Relaxed crystal structures

La4ReI5 (C2/m), relaxed in r2SCAN:
{"group": "C2/m", "cell": {"a": 19.863, "b": 4.44, "c": 9.48, "beta": 104.19}, "sites": [["La", "4i", 0.1375, 0, 0.0714], ["La", "4i", 0.499, 0, 0.7828], ["Re", "2a", 0, 0, 0], ["I", "2c", 0, 0, 0.5], ["I", "4i", 0.3286, 0, 0.1655], ["I", "4i", 0.3295, 0, 0.6638]]}

PbLa4I5 (C2/m), relaxed in r2SCAN:
{"group": "C2/m", "cell": {"a": 19.842, "b": 4.539, "c": 9.365, "beta": 101.79}, "sites": [["La", "4i", 0.1619, 0, 0.07], ["La", "4i", 0.4981, 0, 0.7655], ["Pb", "2a", 0, 0, 0], ["I", "2c", 0, 0, 0.5], ["I", "4i", 0.3319, 0, 0.1866], ["I", "4i", 0.3298, 0, 0.6716]]}

La2SbI2 (P-3m1), relaxed in r2SCAN:
{"group": "P-3m1", "cell": {"a": 4.582, "c": 11.286}, "sites": [["Sb", "1a", 0, 0, 0], ["La", "2d", "1/3", "2/3", 0.1591], ["I", "2d", "2/3", "1/3", 0.3377]]}

La8Sb3I8 (P-3m1), relaxed in r2SCAN:
{"group": "P-3m1", "cell": {"a": 9.051, "c": 11.298}, "sites": [["Sb", "3e", 0.5, 0, 0], ["La", "6i", 0.1649, 0.8351, 0.1552], ["La", "2d", "2/3", "1/3", 0.1597], ["I", "6i", 0.8355, 0.1645, 0.3389], ["I", "2d", "1/3", "2/3", 0.3287]]}

LaI (P63/mmc), relaxed in r2SCAN:
{"group": "P6_3/mmc", "cell": {"a": 3.974, "c": 9.804}, "sites": [["La", "2a", 0, 0, 0], ["I", "2c", "1/3", "2/3", 0.25]]}

La8I4Br3 (P-6m2), relaxed in r2SCAN:
{"group": "P-6m2", "cell": {"a": 7.734, "c": 9.573}, "sites": [["La", "6n", 0.1625, 0.8375, 0.2507], ["La", "2i", "2/3", "1/3", 0.259], ["I", "3j", 0.5005, 0.4995, 0], ["Br", "3k", 0.835, 0.165, 0.5], ["I", "1d", "1/3", "2/3", 0.5]]}

La8I7 (P-6m2), no spin, relaxed in r2SCAN:
{"group": "P-6m2", "cell": {"a": 7.909, "c": 9.74}, "sites": [["La", "6n", 0.1657, 0.8343, 0.2467], ["La", "2i", "2/3", "1/3", 0.25], ["I", "3j", 0.4994, 0.5006, 0], ["I", "3k", 0.8338, 0.1662, 0.5], ["I", "1d", "1/3", "2/3", 0.5]]}

La2GeI2 (P-3m1), relaxed in r2SCAN:
{"group": "P-3m1", "cell": {"a": 4.502, "c": 11.199}, "sites": [["Ge", "1a", 0, 0, 0], ["La", "2d", "1/3", "2/3", 0.1499], ["I", "2d", "2/3", "1/3", 0.334]]}

La8Ge3I8 (P-3m1), relaxed in r2SCAN:
{"group": "P-3m1", "cell": {"a": 8.886, "c": 11.227}, "sites": [["Ge", "3e", 0.5, 0, 0], ["La", "6i", 0.1701, 0.8299, 0.1483], ["La", "2d", "2/3", "1/3", 0.152], ["I", "6i", 0.8363, 0.1637, 0.3343], ["I", "2d", "1/3", "2/3", 0.3361]]}

LaI (R-3m), relaxed in r2SCAN:
{"group": "R-3m", "cell": {"a": 4.236, "c": 33.071}, "sites": [["La", "6c", 0, 0, 0.1221], ["I", "6c", 0, 0, 0.3896]]}

La2BiI2 (P-3m1), relaxed in r2SCAN:
{"group": "P-3m1", "cell": {"a": 4.627, "c": 11.304}, "sites": [["Bi", "1a", 0, 0, 0], ["La", "2d", "1/3", "2/3", 0.1629], ["I", "2d", "2/3", "1/3", 0.3386]]}

La8Bi3I8 (P-3m1), relaxed in r2SCAN:
{"group": "P-3m1", "cell": {"a": 4.552, "c": 44.977}, "sites": [["La", "2d", "1/3", "2/3", 0.0324], ["I", "2c", 0, 0, 0.0771], ["I", "2d", "1/3", "2/3", 0.1585], ["La", "2d", "2/3", "1/3", 0.2036], ["Bi", "2c", 0, 0, 0.2452], ["La", "2d", "1/3", "2/3", 0.2869], ["I", "2d", "2/3", "1/3", 0.3319], ["I", "2d", "1/3", "2/3", 0.4133], ["La", "2d", "2/3", "1/3", 0.4583], ["Bi", "1b", 0, 0, 0.5]]}

La8Sb3I8 (P-3m1), relaxed in r2SCAN:
{"group": "P-3m1", "cell": {"a": 4.517, "c": 44.885}, "sites": [["La", "2d", "1/3", "2/3", 0.0325], ["I", "2c", 0, 0, 0.0777], ["I", "2d", "1/3", "2/3", 0.1594], ["La", "2d", "2/3", "1/3", 0.2051], ["Sb", "2c", 0, 0, 0.2457], ["La", "2d", "1/3", "2/3", 0.2863], ["I", "2d", "2/3", "1/3", 0.3319], ["I", "2d", "1/3", "2/3", 0.4138], ["La", "2d", "2/3", "1/3", 0.4594], ["Sb", "1b", 0, 0, 0.5]]}
